Relaxed surfaces of NiZn5Ag2 (Amm2)

Miller indices refer to the conventional cell with roughly a = 4.3 Å, b = 5.4 Å, c = 9.4 Å. A slab's termination, or an adsorbate's site, needn't be the most stable one. Unless it was free, the lattice is the bulk crystal's, which may come from another functional.

A (100) slab (4 Ag, 2 Ni and 10 Zn atoms), relaxed in RPBE with the first 8 atoms held:
16
Lattice="5.5831 0 0 2.6899 4.8924 0 0 0 21.1556" pbc="T T F"
Zn 6.825 2.383 5.749
Zn 5.376 4.832 5.749
Zn 3.992 2.361 5.774
Ni 8.034 4.751 6.112
Ag 1.414 0.836 8.202
Zn 4.261 0.779 8.202
Ag 5.509 3.258 8.202
Zn 2.736 3.358 8.202
Zn 4.111 2.431 10.449
Zn 2.789 0.007 10.493
Zn 1.35 2.441 10.493
Ni 8.164 4.828 10.482
Zn 4.244 0.837 12.737
Zn 2.778 3.316 12.737
Ag 1.44 0.852 12.816
Ag 5.559 3.288 12.901

A (100) slab (4 Ag, 2 Ni and 10 Zn atoms), relaxed in RPBE with the first 8 atoms held:
16
Lattice="5.5831 0 0 2.6899 4.8924 0 0 0 21.1556" pbc="T T F"
Ag 5.548 3.281 5.787
Ag 1.43 0.846 5.876
Zn 4.233 0.825 5.935
Zn 2.763 3.312 5.935
Zn 2.789 0.009 8.202
Zn 1.352 2.439 8.202
Zn 4.092 2.42 8.202
Ni 8.143 4.816 8.202
Ag 1.405 0.831 10.492
Zn 4.226 0.789 10.451
Zn 2.727 3.323 10.451
Ag 5.507 3.257 10.523
Ni 8.011 4.738 12.535
Zn 3.975 2.351 12.907
Zn 6.813 2.373 12.942
Zn 5.362 4.827 12.942

A (100) slab with CO added as an adsorbate (4 Ag, 1 C, 2 Ni, 1 O and 10 Zn atoms), relaxed in RPBE with the first 8 atoms held:
18
Lattice="5.5831 0 0 2.6899 4.8924 0 0 0 21.1556" pbc="T T F"
Ag 5.548 3.281 5.787
Ag 1.43 0.846 5.876
Zn 4.233 0.825 5.935
Zn 2.763 3.312 5.935
Zn 2.789 0.009 8.202
Zn 1.352 2.439 8.202
Zn 4.092 2.42 8.202
Ni 8.143 4.816 8.202
Zn 2.745 3.353 10.331
Zn 4.276 0.844 10.465
Ag 1.42 0.869 10.486
Ag 5.531 3.278 10.561
Zn 2.88 1.725 12.755
Zn 4.147 4.182 12.841
Zn 6.987 4.173 12.827
Ni 5.62 1.692 12.922
C 5.689 1.767 14.688
O 5.711 1.797 15.849

A (100) slab (4 Ag, 2 Ni and 10 Zn atoms), relaxed in RPBE with the first 8 atoms held:
16
Lattice="5.5831 0 0 2.6899 4.8924 0 0 0 21.1556" pbc="T T F"
Ag 5.548 3.281 5.787
Ag 1.43 0.846 5.876
Zn 4.233 0.825 5.935
Zn 2.763 3.312 5.935
Zn 2.789 0.009 8.202
Zn 1.352 2.439 8.202
Zn 4.092 2.42 8.202
Ni 8.143 4.816 8.202
Zn 2.721 3.349 10.365
Zn 4.235 0.815 10.495
Ag 1.418 0.856 10.489
Ag 5.505 3.281 10.568
Ni 5.405 1.513 12.654
Zn 2.758 1.633 12.9
Zn 4.034 4.096 12.937
Zn 6.856 4.088 12.959
